Relaxed structures from a DFT study of these cases:
- a Ga vacancy with added H near the interface of amorphous SiO2 on amorphous InGaZnO4 (model 2)
- a Ga vacancy near the interface of amorphous SiO2 on amorphous InGaZnO4 (model 2)

They can include metastable forms and reference structures, such as a clean host or a free molecule. Learned potentials proposed many of the starting structures, and made any amorphous part.

A periodic cell (Ga19HIn20O150Si35Zn20, charge +1, net moment 1 μB), relaxed in r2SCAN:
245
Lattice="11 0 0 0 11 0 0 0 26.7144" pbc="T T T"
In 10.974 9.044 0.012
In 8.408 5.834 0.087
O 3.477 9.076 0.069
Zn 9.032 1.191 0.245
O 6.998 1.502 0.203
Zn 10.737 3.548 0.591
O 7.223 4.012 0.608
O 6.667 6.93 0.716
Zn 5.877 0.193 0.923
O 6.768 9.501 0.898
O 9.742 10.56 0.991
Ga 2.537 10.512 1.071
Zn 2.659 7.557 1.167
O 9.716 7.814 1.247
Zn 2.386 2.538 1.695
O 3.946 6.25 1.67
O 4.228 0.033 1.775
O 9.577 2.44 1.824
O 1.448 9.157 1.776
O 1.055 4.067 1.986
O 9.095 5.353 2.095
O 1.645 0.841 2.153
In 8.478 9.241 2.233
Zn 10.698 6.597 2.34
Zn 10.592 0.718 2.427
In 7.902 3.455 2.607
In 5.723 6.651 2.569
O 1.48 6.827 2.933
O 3.518 3.306 2.997
In 2.826 5.234 3.144
O 6.612 2.026 3.412
O 7.466 7.664 3.436
Ga 4.567 10.28 3.45
O 8.926 10.822 3.536
Ga 1.645 8.584 3.59
In 0.046 3.584 3.728
O 6.767 5.091 3.666
O 3.543 8.769 3.722
Ga 8.498 6.012 3.83
O 6.352 10.197 3.826
Zn 4.821 2.405 4.045
Zn 1.949 0.833 4.249
O 0.185 1.63 4.254
Ga 7.385 0.672 4.427
O 9.168 4.084 4.407
O 4.451 6.257 4.385
O 10.058 6.797 4.415
O 3.883 0.624 4.521
O 0.891 9.996 4.553
Zn 10.082 0.122 5.12
O 1.528 4.637 5.068
Zn 6.908 8.676 5.12
Ga 5.733 5.183 5.355
Ga 3.722 7.69 5.429
O 1.807 7.766 5.548
O 4.584 3.656 5.634
O 8.632 1.375 5.664
O 5.017 8.978 6.021
Ga 2.767 3.635 6.118
In 0.246 6.29 6.07
O 6.688 6.781 6.141
O 8.285 9.601 6.148
O 6.192 0.967 6.331
O 2.354 1.83 6.268
In 9.052 3.281 6.429
O 7.052 4.276 6.438
Ga 1.061 9.457 6.365
In 4.369 0.013 6.535
O 10.961 10.96 6.904
O 4.037 6.535 6.963
O 9.569 5.311 7.054
O 2.622 10.005 7.15
Zn 6.157 2.731 7.209
Zn 7.918 0.42 7.321
Ga 0.879 1.475 7.336
Ga 7.8 5.851 7.319
O 10.903 8.343 7.446
O 10.872 2.976 7.506
Zn 5.528 7.733 7.494
Ga 9.097 8.873 7.586
O 2.735 4.088 7.915
O 1.049 6.08 8.145
O 8.078 2.293 8.19
Ga 2.946 5.97 8.303
O 8.34 7.404 8.389
O 4.346 0.627 8.65
Zn 0.255 4.402 8.758
O 8.464 10.14 8.833
Zn 3.384 2.516 8.857
O 5.405 3.156 8.954
O 1.696 1.285 9.067
O 7.272 5.303 9.094
Ga 0.705 7.784 9.158
O 2.611 7.831 9.204
O 5.458 8.404 9.215
In 2.743 10.306 9.169
Ga 8.74 2.773 9.824
Ga 5.729 4.75 9.835
Ga 8.844 6.223 9.844
O 4.073 5.689 9.851
O 0.698 9.681 9.991
O 9.601 4.459 10.141
Zn 9.918 10.608 10.054
In 5.502 1.462 10.308
O 10.071 1.556 10.308
O 10.453 7.153 10.334
Ga 4.119 7.901 10.448
In 7.126 8.979 10.355
Ga 0.852 2.025 10.545
O 1.174 3.856 10.616
O 3.715 2.438 10.886
O 7.467 2.333 11.129
O 3.411 9.664 11.094
O 6.324 10.785 11.094
O 7.978 7.094 11.248
In 3.282 4.369 11.456
O 8.872 9.749 11.587
O 5.667 4.75 11.739
Zn 10.822 4.749 11.819
O 2.888 6.884 11.76
O 5.47 8.051 11.808
In 1.55 10.04 11.917
O 1.123 1.075 12.102
In 7.782 0.469 12.396
In 9.707 7.894 12.396
Zn 6.818 3.438 12.681
In 6.663 6.479 12.786
O 2.746 7.444 12.944
O 10.777 6.223 12.991
O 2.257 4.63 13.175
In 4.445 9.042 13.384
O 0.301 9.074 13.353
O 6.38 1.755 13.49
O 10.198 3.558 13.55
O 7.896 4.825 13.574
O 9.347 0.738 13.788
In 0.347 1.87 13.838
H 2.294 3.851 13.798
O 8.151 7.646 13.936
O 2.566 10.076 13.877
Zn 1.267 6.075 14.128
O 5.795 10.38 14.143
O 5.229 6.992 14.184
Si 9.065 4.216 14.557
Si 1.185 9.656 14.622
Si 5.737 0.889 14.728
O 1.997 2.659 14.724
O 4.252 1.365 15.126
O 0.308 10.979 15.118
Si 9.63 10.982 15.205
O 8.261 3.078 15.389
O 8.901 9.597 15.39
Si 8.118 8.177 15.467
O 9.799 5.102 15.727
O 2.125 6.282 15.745
Si 3.187 2.397 15.778
Si 5.27 7.354 15.755
O 3.931 8.299 15.852
O 1.339 8.765 15.921
O 6.71 1.082 16.031
O 6.599 8.236 16.038
O 3.987 3.77 16.122
O 9.321 0.946 16.437
Si 2.476 7.68 16.388
Si 8.022 1.917 16.483
O 8.928 7.333 16.564
O 5.173 6.078 16.714
O 2.525 1.786 17.103
Si 9.401 5.901 17.116
Si 4.645 4.662 17.297
O 5.916 3.9 17.921
O 8.227 5.114 17.898
O 8.011 2.475 17.983
O 2.62 7.725 17.967
O 10.572 6.184 18.199
O 0.518 0.609 18.325
Si 1.791 1.63 18.51
Si 7.406 3.871 18.533
O 3.618 4.895 18.514
O 1.242 3.031 19.111
O 9.866 9.62 19.341
O 2.876 0.97 19.522
Si 2.577 7.881 19.558
Si 10.767 10.962 19.608
Si 10.834 6.476 19.792
O 1.081 7.48 20.002
O 3.065 9.348 19.981
O 7.457 3.866 20.146
Si 3.774 5.279 20.088
O 9.791 1.036 20.341
O 3.593 6.864 20.259
Si 1.199 3.808 20.54
O 0.112 5.02 20.474
O 9.619 7.298 20.514
Si 2.564 10.763 20.56
O 5.227 4.996 20.656
Si 9.238 8.871 20.682
O 0.961 10.658 20.681
O 2.646 4.445 20.877
O 7.637 8.971 20.999
Si 6.506 4.363 21.371
O 0.919 2.697 21.686
Si 9.314 0.517 21.808
O 7.695 0.48 21.889
O 9.774 9.908 21.877
O 3.241 0.111 21.969
O 5.531 9.9 22.242
Si 7.133 9.969 22.208
O 5.963 3.128 22.273
O 7.242 5.461 22.279
O 9.971 1.455 22.942
Si 4.385 10.724 23.027
Si 0.405 2.201 23.128
O 9.559 4.992 23.373
O 8.761 7.406 23.355
Si 8.2 5.881 23.516
O 5.072 1.042 23.665
Si 5.41 2.618 23.684
O 7.717 9.698 23.707
O 1.331 1.192 24.017
O 0.425 3.465 24.123
O 4.013 3.342 24.175
O 0.911 5.984 24.245
O 3.743 9.855 24.222
Si 10.738 4.875 24.445
Si 8.802 8.676 24.362
O 6.538 2.935 24.814
O 3.206 7.314 24.782
O 10.237 9.207 24.809
O 7.532 5.661 24.943
Si 3.949 8.669 25.294
Si 2.03 6.35 25.355
O 5.546 8.402 25.415
Si 1.182 1.274 25.637
Si 3.474 3.511 25.689
O 8.122 8.198 25.787
O 2.732 4.934 25.876
O 10.21 4.894 26.006
O 10.779 1.866 26.196
O 2.39 2.343 26.221
O 1.485 10.814 26.261
Si 6.38 2.967 26.425
Si 6.69 8.278 26.524
O 1.28 7.137 26.558
O 4.755 3.188 26.683

A periodic cell (Ga19HIn20O150Si35Zn20, charge +2, net moment 2 μB), relaxed in HSE06:
245
Lattice="11 0 0 0 11 0 0 0 26.7144" pbc="T T T"
In 8.307 5.816 0.011
In 10.951 9.149 0.044
O 3.45 9.209 -0.002
Zn 9.001 1.271 0.212
O 6.941 1.529 0.192
Zn 10.736 3.624 0.538
O 7.18 4.017 0.551
O 6.621 6.957 0.688
Zn 5.83 0.174 0.851
O 6.771 9.524 0.885
O 9.703 10.674 1.014
Ga 2.507 10.609 1.078
Zn 2.673 7.687 1.15
O 9.738 7.997 1.323
Zn 2.411 2.601 1.693
O 3.939 6.373 1.675
O 4.203 0.107 1.762
O 9.569 2.531 1.788
O 1.474 9.239 1.809
O 1.071 4.141 1.922
O 9.043 5.459 2.004
O 1.616 0.931 2.177
Zn 10.707 6.691 2.279
In 8.458 9.359 2.252
Zn 10.549 0.809 2.441
In 7.891 3.525 2.545
In 5.709 6.725 2.569
O 3.528 3.399 2.99
O 1.469 6.896 2.969
In 2.834 5.321 3.106
O 7.427 7.743 3.422
Ga 4.549 10.354 3.43
O 6.644 2.145 3.467
In 0.082 3.628 3.627
O 6.778 5.152 3.635
Ga 1.661 8.668 3.629
O 8.907 10.887 3.614
Ga 8.483 6.11 3.736
O 3.563 8.83 3.717
O 6.339 10.298 3.78
Zn 4.814 2.46 4.031
Zn 1.883 0.876 4.278
O 0.131 1.719 4.276
O 9.204 4.146 4.269
O 10.037 6.861 4.34
O 4.448 6.279 4.392
O 3.83 0.685 4.51
Ga 7.351 0.758 4.471
O 0.912 10.067 4.645
O 1.537 4.649 5.008
Zn 6.901 8.771 5.078
Zn 10.108 0.166 5.182
Ga 5.765 5.175 5.313
Ga 3.743 7.733 5.431
O 1.824 7.868 5.515
O 4.609 3.691 5.654
O 8.619 1.38 5.783
In 0.334 6.365 5.864
O 5.066 9.008 5.969
Ga 2.77 3.695 6.112
O 6.698 6.678 6.124
O 6.153 0.982 6.237
In 9.093 3.329 6.194
O 8.255 9.558 6.238
O 2.303 1.907 6.356
O 7.118 4.156 6.442
In 4.33 0.008 6.463
Ga 1.081 9.519 6.498
O 9.581 5.338 6.898
O 0.022 0.037 6.964
O 4.032 6.7 7.011
Zn 7.842 0.285 7.306
Zn 6.11 2.717 7.25
Ga 7.795 5.777 7.325
O 2.703 9.894 7.284
Zn 5.646 7.723 7.45
Ga 0.833 1.582 7.484
O 10.861 8.406 7.548
O 10.652 2.998 7.591
Ga 9.016 8.766 7.686
O 1.2 6.154 7.801
O 2.849 4.127 7.897
Ga 3.014 5.967 8.315
Zn 10.924 4.739 8.373
O 8.244 7.279 8.435
O 4.453 0.549 8.548
O 7.578 1.844 8.58
Zn 3.389 2.405 8.705
O 8.299 9.98 8.934
O 7.167 5.126 9.039
O 5.447 8.654 9.045
O 1.706 1.586 9.147
In 3.595 9.579 9.125
O 5.204 3.037 9.173
Ga 0.569 7.548 9.156
O 2.465 7.643 9.572
O 10.514 6.123 9.737
O 4.16 5.75 9.844
In 5.974 1.134 9.857
Ga 8.668 5.894 9.928
Ga 8.641 2.478 9.99
Ga 5.642 4.651 9.983
O 10.04 1.313 10.062
Zn 9.684 10.429 10.243
In 6.981 8.797 10.392
O 10.986 8.902 10.488
Ga 0.707 1.85 10.632
O 9.157 4.127 10.585
O 3.274 10.277 10.997
Ga 3.653 6.946 11.177
O 8.016 7.035 11.23
O 5.98 10.557 11.241
O 7.407 1.943 11.307
O 3.975 2.357 11.586
O 1.007 3.322 11.7
In 1.47 9.708 11.742
O 8.53 9.675 11.721
O 5.986 4.712 11.783
O 5.315 7.777 11.868
H 2.423 4.613 11.992
Zn 10.508 4.573 11.977
O 0.79 0.673 12.062
O 2.903 5.372 12.388
O 2.715 7.99 12.39
In 9.63 8.014 12.378
O 3.623 1.636 12.465
In 7.389 0.24 12.673
Zn 6.989 3.327 12.706
O 10.755 6.328 12.653
In 4.369 9.593 12.687
In 6.753 6.354 12.852
Zn 1.335 6.994 13.387
In 0.772 2.114 13.533
O 0.359 8.935 13.492
O 6.188 1.912 13.724
O 8.006 4.703 13.713
O 10.251 3.432 13.837
O 2.555 10.33 13.787
O 8.978 0.626 13.864
O 8.201 7.539 13.929
O 5.694 10.487 14.081
In 3.472 5.087 14.342
O 5.254 6.259 14.431
O 2.428 3.103 14.515
Si 1.238 9.854 14.553
Si 9.083 4.07 14.768
Si 5.678 0.924 14.885
O 0.262 0.126 14.952
O 2.172 6.502 15.168
Si 9.598 10.959 15.158
Si 8.198 8.105 15.45
O 9.094 9.444 15.399
O 4.214 1.343 15.464
O 8.219 3.006 15.62
O 4.052 8.204 15.746
Si 3.24 2.547 15.822
Si 5.346 7.243 15.761
O 6.61 8.213 15.795
O 9.814 5.024 15.873
O 1.512 8.973 15.873
O 4.109 3.965 16.127
O 6.676 0.953 16.166
Si 2.54 7.769 16.161
O 9.277 0.768 16.505
Si 8.016 1.758 16.614
O 8.771 7.203 16.639
O 2.251 2.198 17
O 5.272 6.185 16.985
Si 9.379 5.831 17.215
Si 4.805 4.723 17.46
O 2.53 7.448 17.716
O 6 3.811 17.944
O 8.007 2.293 18.132
O 8.306 4.973 18.054
O 10.56 6.22 18.239
O 0.429 0.834 18.274
Si 1.7 1.83 18.474
Si 7.471 3.725 18.633
O 3.677 4.805 18.578
O 1.251 3.197 19.193
O 2.864 1.061 19.305
Si 2.579 7.897 19.276
O 9.822 9.765 19.291
Si 10.745 0.087 19.543
O 3.039 9.424 19.473
Si 10.861 6.579 19.801
O 1.127 7.573 19.869
Si 3.806 5.382 20.106
O 3.634 6.974 20.051
O 7.416 3.767 20.233
Si 2.597 10.767 20.267
O 9.844 1.157 20.364
O 9.689 7.442 20.518
O 1.008 10.678 20.485
Si 1.228 3.96 20.623
O 0.145 5.167 20.558
O 5.277 5.153 20.64
Si 9.278 9.002 20.655
O 2.672 4.622 20.945
O 7.689 9.066 20.994
Si 6.487 4.42 21.389
O 0.973 2.825 21.74
O 3.301 10.963 21.689
Si 9.358 0.616 21.815
O 9.841 10.02 21.846
O 7.743 0.558 21.914
O 7.285 5.515 22.226
O 5.596 9.941 22.225
Si 7.189 10.043 22.214
O 5.838 3.25 22.282
O 10.003 1.558 22.949
Si 4.353 10.721 22.882
Si 0.429 2.302 23.158
O 9.572 5.042 23.36
O 8.776 7.446 23.362
O 4.899 1.107 23.503
Si 8.211 5.924 23.482
Si 5.285 2.657 23.651
O 7.763 9.752 23.708
O 1.348 1.274 24.027
O 3.715 9.865 24.091
O 3.921 3.396 24.181
O 0.447 3.554 24.162
O 0.9 6.076 24.259
Si 10.737 4.961 24.445
Si 8.809 8.705 24.375
O 6.428 2.889 24.785
O 3.205 7.371 24.789
O 10.225 9.246 24.849
O 7.483 5.665 24.869
Si 3.932 8.753 25.241
Si 2.016 6.435 25.37
O 5.531 8.503 25.407
Si 1.152 1.351 25.641
Si 3.419 3.585 25.698
O 8.103 8.19 25.776
O 2.701 5.013 25.894
O 10.173 4.987 25.989
O 10.738 1.94 26.155
O 2.345 2.418 26.244
O 1.433 10.902 26.287
Si 6.311 2.972 26.394
Si 6.673 8.31 26.509
O 1.277 7.228 26.573
O 4.703 3.244 26.677

A periodic cell (Ga19HIn20O150Si35Zn20, charge +2, net moment 2 μB), relaxed in HSE06:
245
Lattice="11 0 0 0 11 0 0 0 26.7144" pbc="T T T"
O 3.454 9.208 -0.002
In 10.941 9.154 0.042
Zn 8.98 1.275 0.201
O 6.925 1.523 0.19
Zn 10.72 3.62 0.542
O 7.169 4.013 0.546
O 6.615 6.956 0.685
Zn 5.814 0.167 0.851
O 6.766 9.525 0.878
O 9.687 10.68 1.002
Zn 2.665 7.688 1.146
Ga 2.503 10.607 1.062
O 9.737 8.012 1.331
Zn 2.402 2.619 1.679
O 3.933 6.381 1.671
O 4.184 0.123 1.759
O 9.547 2.529 1.78
O 1.469 9.243 1.8
O 1.053 4.147 1.92
O 9.026 5.47 1.991
O 1.589 0.943 2.14
Zn 10.706 6.685 2.255
In 8.456 9.376 2.252
Zn 10.518 0.827 2.432
In 7.884 3.542 2.547
In 5.699 6.75 2.566
O 3.527 3.416 2.966
O 1.46 6.896 2.967
In 2.84 5.335 3.115
O 7.413 7.774 3.416
Ga 4.534 10.384 3.436
O 6.625 2.18 3.474
In 0.099 3.645 3.647
O 6.775 5.181 3.637
Ga 1.649 8.672 3.619
O 8.902 10.923 3.604
Ga 8.47 6.138 3.718
O 3.552 8.857 3.709
O 6.325 10.336 3.77
Zn 4.793 2.498 4.047
Zn 1.872 0.842 4.176
O 0.164 1.739 4.298
O 9.21 4.156 4.259
O 10.024 6.885 4.314
O 4.444 6.318 4.388
O 3.793 0.719 4.504
Ga 7.337 0.79 4.466
O 0.884 10.079 4.616
O 1.546 4.667 5.013
Zn 6.87 8.803 5.068
Zn 10.099 0.205 5.179
Ga 5.758 5.215 5.315
Ga 3.735 7.772 5.434
O 1.815 7.9 5.5
O 4.594 3.746 5.651
O 8.602 1.407 5.778
In 0.313 6.394 5.83
O 5.051 9.055 5.966
O 6.689 6.713 6.125
O 6.127 1.029 6.237
In 9.072 3.357 6.19
Ga 2.78 3.79 6.18
O 8.214 9.601 6.23
O 7.099 4.185 6.443
In 4.295 0.068 6.472
O 2.407 1.985 6.509
Ga 1.071 9.547 6.476
O 0.032 0.079 6.948
O 9.551 5.358 6.883
O 4.025 6.741 7.008
Zn 7.809 0.317 7.3
Zn 6.101 2.752 7.267
Ga 7.779 5.805 7.327
O 2.684 9.945 7.261
Zn 5.638 7.765 7.449
Ga 0.846 1.614 7.48
O 10.809 8.443 7.494
O 10.641 3.009 7.582
O 1.156 6.153 7.724
Ga 8.972 8.796 7.668
O 2.873 4.237 7.962
Zn 10.925 4.757 8.336
Ga 2.979 6.103 8.355
O 8.21 7.314 8.44
O 4.439 0.554 8.561
O 7.571 1.859 8.595
Zn 3.384 2.43 8.639
O 8.282 10.011 8.931
O 7.183 5.125 9.042
Ga 0.516 7.58 9.079
O 5.452 8.678 9.058
In 3.565 9.542 9.109
O 1.695 1.636 9.164
O 5.199 3.058 9.175
O 2.363 7.724 9.378
O 10.498 6.139 9.695
In 5.947 1.13 9.86
O 4.202 5.862 9.871
Ga 8.674 5.9 9.927
Ga 8.616 2.49 10.009
Ga 5.63 4.683 9.968
O 10.022 1.333 10.142
Zn 9.658 10.434 10.242
In 6.99 8.788 10.397
O 10.955 8.921 10.478
Ga 0.712 1.814 10.639
O 9.139 4.13 10.632
O 3.266 10.32 10.969
O 8.055 7.035 11.244
O 7.382 1.935 11.32
O 5.976 10.55 11.254
Ga 3.837 6.74 11.461
O 3.939 2.38 11.58
O 0.965 3.385 11.68
H 1.771 3.939 11.675
In 1.484 9.685 11.698
O 8.523 9.671 11.729
O 5.995 4.746 11.782
O 5.403 7.762 11.98
O 0.852 0.719 12.092
Zn 10.332 4.574 12.116
O 2.758 8.006 12.303
In 9.68 8.026 12.377
O 3.667 1.65 12.48
O 2.947 5.372 12.455
In 4.38 9.609 12.648
In 7.396 0.23 12.684
Zn 6.952 3.325 12.698
O 10.773 6.317 12.665
In 6.835 6.348 12.891
Zn 1.488 6.797 13.229
O 0.374 8.963 13.43
In 0.76 1.952 13.71
O 8.096 4.655 13.676
O 6.205 1.916 13.76
O 2.579 10.325 13.777
O 9.016 0.578 13.872
O 10.29 3.357 13.858
O 8.271 7.521 13.955
O 5.715 10.48 14.073
In 3.544 5.035 14.331
O 2.413 3.001 14.534
O 5.358 6.202 14.471
Si 1.27 9.801 14.52
Si 9.113 4.014 14.786
Si 5.697 0.9 14.9
O 0.297 0.09 14.968
O 2.213 6.443 15.154
Si 9.619 10.918 15.179
O 4.243 1.304 15.505
Si 8.238 8.071 15.478
O 9.137 9.411 15.452
O 8.22 2.97 15.624
O 4.084 8.157 15.731
Si 3.251 2.5 15.839
Si 5.388 7.21 15.777
O 6.652 8.187 15.824
O 1.532 8.915 15.831
O 9.844 4.963 15.888
O 4.118 3.927 16.12
Si 2.565 7.712 16.129
O 6.71 0.899 16.172
O 9.316 0.761 16.508
Si 8.032 1.722 16.625
O 8.805 7.152 16.653
O 2.266 2.169 17.024
O 5.285 6.16 17.011
Si 9.408 5.78 17.228
Si 4.813 4.691 17.459
O 2.54 7.43 17.696
O 6.009 3.773 17.936
O 8.016 2.255 18.141
O 8.323 4.927 18.057
O 0.438 0.814 18.284
O 10.582 6.169 18.254
Si 1.706 1.811 18.495
Si 7.476 3.689 18.637
O 3.681 4.761 18.573
O 1.25 3.181 19.202
O 2.866 1.043 19.328
Si 2.589 7.876 19.253
O 9.819 9.747 19.291
Si 10.75 0.063 19.548
O 3.047 9.403 19.464
Si 10.877 6.558 19.81
O 1.139 7.556 19.858
O 3.642 6.949 20.028
Si 3.813 5.358 20.094
O 7.418 3.736 20.235
Si 2.6 10.736 20.27
O 9.853 1.139 20.366
O 9.701 7.425 20.517
O 1.01 10.641 20.486
Si 1.237 3.945 20.633
O 5.287 5.136 20.622
O 0.159 5.155 20.583
Si 9.28 8.983 20.658
O 2.685 4.602 20.945
O 7.692 9.045 20.997
Si 6.489 4.404 21.383
O 0.98 2.807 21.744
O 3.297 10.932 21.694
Si 9.359 0.601 21.815
O 9.841 10.004 21.847
O 7.743 0.541 21.905
O 7.289 5.506 22.21
O 5.597 9.926 22.225
Si 7.189 10.028 22.211
O 5.833 3.244 22.282
O 9.997 1.549 22.947
Si 4.355 10.706 22.883
Si 0.423 2.292 23.159
O 9.566 5.033 23.356
O 8.774 7.437 23.357
O 4.897 1.098 23.495
Si 8.206 5.916 23.472
Si 5.278 2.648 23.649
O 7.763 9.743 23.707
O 1.34 1.264 24.027
O 3.716 9.858 24.094
O 3.912 3.385 24.175
O 0.44 3.547 24.159
O 0.891 6.07 24.259
Si 10.73 4.954 24.443
Si 8.808 8.694 24.372
O 6.419 2.881 24.784
O 3.198 7.366 24.793
O 10.224 9.236 24.843
O 7.468 5.659 24.854
Si 3.932 8.745 25.241
Si 2.007 6.43 25.371
O 5.531 8.493 25.402
Si 1.14 1.346 25.639
Si 3.409 3.579 25.691
O 8.103 8.179 25.774
O 2.693 5.006 25.89
O 10.161 4.98 25.985
O 10.728 1.936 26.152
O 2.334 2.414 26.239
O 1.424 10.893 26.275
Si 6.298 2.965 26.393
Si 6.671 8.308 26.506
O 1.268 7.221 26.574
O 4.691 3.239 26.672
In 8.288 5.804 26.711

A periodic cell (Ga19HIn20O150Si35Zn20, charge +1, net moment 1 μB), relaxed in HSE06:
245
Lattice="11 0 0 0 11 0 0 0 26.7144" pbc="T T T"
In 8.302 5.728 0.047
O 3.482 9.145 0.023
In 10.984 9.076 0.072
Zn 8.986 1.196 0.213
O 6.93 1.438 0.169
Zn 10.682 3.558 0.63
O 7.196 3.932 0.554
O 6.644 6.901 0.705
Zn 5.839 0.117 0.92
O 6.787 9.463 0.919
O 9.721 10.597 0.988
Ga 2.534 10.559 1.072
Zn 2.685 7.627 1.187
O 9.785 7.914 1.363
Zn 2.326 2.633 1.726
O 3.965 6.334 1.727
O 4.206 0.041 1.811
O 9.486 2.437 1.781
O 1.493 9.202 1.814
O 0.96 4.108 2.044
O 1.603 0.902 2.111
O 9.022 5.388 2.063
Zn 10.711 6.585 2.348
In 8.507 9.29 2.263
Zn 10.532 0.801 2.427
In 7.889 3.496 2.615
In 5.736 6.721 2.602
O 3.494 3.393 2.995
O 1.494 6.864 2.965
In 2.863 5.322 3.213
O 7.462 7.721 3.444
O 6.594 2.11 3.451
Ga 4.552 10.345 3.511
Ga 1.648 8.609 3.645
O 8.951 10.888 3.556
O 6.756 5.146 3.67
Ga 8.489 6.049 3.822
O 3.538 8.832 3.768
O 6.348 10.302 3.827
In 0.073 3.663 3.853
Zn 1.904 0.77 4.114
Zn 4.786 2.484 4.081
O 0.227 1.693 4.292
Ga 7.413 0.752 4.406
O 9.147 4.088 4.403
O 4.439 6.332 4.436
O 10.071 6.761 4.408
O 3.805 0.7 4.537
O 0.916 10.031 4.619
O 1.52 4.688 5.131
Zn 6.88 8.757 5.119
Zn 10.104 0.205 5.184
Ga 5.731 5.216 5.353
Ga 3.73 7.782 5.485
O 4.519 3.771 5.625
O 1.799 7.826 5.585
O 8.607 1.42 5.705
O 5.025 9.092 6.011
In 0.199 6.394 6.146
O 6.652 6.808 6.111
O 8.278 9.656 6.135
Ga 2.757 3.743 6.192
O 6.105 1.089 6.41
In 9.035 3.334 6.481
O 6.994 4.27 6.46
Ga 1.118 9.521 6.471
In 4.289 0.137 6.56
O 2.56 1.92 6.616
O 0.048 0.04 6.938
O 9.5 5.378 7.027
O 4.01 6.749 7.068
Zn 7.806 0.456 7.311
Ga 7.73 5.874 7.301
O 2.695 9.962 7.326
O 10.853 8.401 7.446
Ga 0.926 1.525 7.488
Zn 6.164 2.788 7.452
O 10.926 3.063 7.453
Zn 5.607 7.824 7.512
Ga 9.042 8.903 7.581
O 2.714 4.244 7.986
O 8.02 2.373 8.232
O 1.069 6.215 8.167
Ga 2.976 6.125 8.408
O 8.208 7.468 8.363
Zn 3.363 2.43 8.646
O 4.435 0.624 8.728
Zn 0.661 4.357 8.729
O 8.404 10.204 8.804
O 7.064 5.372 9.006
O 5.451 8.788 9.103
O 1.692 1.554 9.2
O 5.19 3.084 9.245
Ga 0.605 7.856 9.231
In 3.566 9.706 9.219
O 2.545 7.8 9.58
Ga 8.629 6.21 9.846
Ga 8.579 2.781 9.923
O 4.109 5.829 9.889
Ga 5.613 4.765 9.953
O 0.52 9.62 10.034
Zn 9.894 10.675 10.004
O 9.957 1.599 10.304
O 10.282 7.109 10.26
In 7.114 9.063 10.262
O 9.168 4.475 10.418
In 5.324 1.263 10.527
Ga 0.701 2.14 10.611
O 0.924 3.96 10.691
O 3.529 10.543 11.14
O 7.311 2.114 11.164
Ga 3.595 7.076 11.2
O 7.82 7.259 11.174
O 6.176 10.588 11.441
O 8.822 9.826 11.53
O 6.068 4.811 11.704
H 2.287 4.85 11.666
Zn 10.519 4.788 11.828
In 1.578 10.097 11.753
O 3.968 2.544 11.945
O 5.153 7.789 12.013
O 1.027 1.134 12.106
In 9.65 7.997 12.229
O 2.707 5.518 12.256
O 2.566 8.175 12.323
In 7.824 0.435 12.466
Zn 6.83 3.363 12.75
In 6.689 6.45 12.788
In 4.413 9.593 12.847
O 4.51 3.193 12.925
O 10.672 6.337 12.902
Zn 1.385 6.945 13.269
O 0.24 9.2 13.292
O 6.537 1.641 13.677
O 10.265 3.527 13.655
O 7.937 4.724 13.701
O 9.381 0.723 13.846
O 8.176 7.599 13.815
O 2.508 10.394 13.84
In 0.459 1.888 13.882
In 3.466 4.823 14.088
O 5.635 10.331 14.309
O 5.229 6.074 14.372
Si 1.2 9.761 14.493
O 2.197 2.932 14.589
Si 9.094 4.111 14.652
Si 5.779 0.823 14.868
O 2.226 6.261 15.036
Si 9.641 10.921 15.223
O 0.321 10.993 15.195
O 4.318 1.425 15.269
Si 8.141 8.087 15.35
O 8.892 9.521 15.315
O 8.347 2.945 15.501
O 4.003 8.07 15.616
O 1.409 8.657 15.636
Si 5.283 7.079 15.669
Si 3.207 2.441 15.766
O 9.806 5.011 15.814
O 6.572 8.015 15.751
Si 2.514 7.542 16.01
O 4.006 3.888 16.076
O 6.699 1 16.207
O 9.284 0.757 16.535
O 8.875 7.266 16.513
Si 8.055 1.8 16.587
O 2.379 1.97 17.03
O 5.157 6.1 16.951
Si 9.352 5.856 17.122
Si 4.724 4.619 17.387
O 2.47 7.34 17.594
O 5.97 3.75 17.854
O 8.182 5.086 17.93
O 8.095 2.409 18.074
O 10.511 6.159 18.198
O 0.48 0.715 18.287
Si 1.761 1.704 18.49
Si 7.436 3.798 18.552
O 3.665 4.654 18.577
Si 2.556 7.793 19.149
O 1.289 3.083 19.176
O 9.829 9.677 19.295
O 2.894 0.957 19.377
O 3.004 9.323 19.371
Si 10.773 10.986 19.552
Si 10.845 6.488 19.754
O 1.126 7.461 19.794
O 3.633 6.893 19.92
Si 3.788 5.306 20.069
O 7.391 3.837 20.155
Si 2.608 10.621 20.263
O 9.878 1.071 20.36
O 0.116 5.06 20.487
O 9.706 7.357 20.52
O 1.02 10.549 20.5
Si 1.222 3.875 20.591
O 5.234 5.125 20.685
Si 9.295 8.916 20.666
O 2.639 4.585 20.926
O 7.711 8.98 21.02
Si 6.484 4.405 21.375
O 0.972 2.765 21.734
O 3.322 10.752 21.684
Si 9.382 0.541 21.812
O 9.861 9.943 21.848
O 7.766 0.482 21.898
O 7.294 5.477 22.235
Si 7.227 9.969 22.238
O 5.886 3.203 22.266
O 5.639 9.848 22.271
O 10.015 1.491 22.943
Si 4.38 10.633 22.888
Si 0.435 2.247 23.161
O 4.893 1.065 23.423
O 9.573 4.996 23.392
O 8.776 7.397 23.379
Si 8.211 5.876 23.503
Si 5.306 2.603 23.628
O 7.821 9.717 23.73
O 1.353 1.228 24.036
O 3.757 9.828 24.134
O 3.944 3.34 24.174
O 0.439 3.498 24.162
O 0.906 6.011 24.291
Si 8.844 8.647 24.403
Si 10.738 4.901 24.481
O 6.441 2.811 24.774
O 3.22 7.327 24.789
O 7.482 5.622 24.89
O 10.275 9.152 24.863
Si 3.961 8.694 25.266
Si 2.04 6.382 25.382
O 5.559 8.434 25.425
Si 1.163 1.308 25.657
Si 3.441 3.529 25.695
O 8.131 8.152 25.804
O 2.744 4.967 25.893
O 10.173 4.914 26.023
O 10.751 1.889 26.186
O 2.347 2.39 26.246
O 1.473 10.851 26.271
Si 6.325 2.894 26.39
Si 6.699 8.258 26.534
O 1.311 7.172 26.587
O 4.722 3.179 26.667
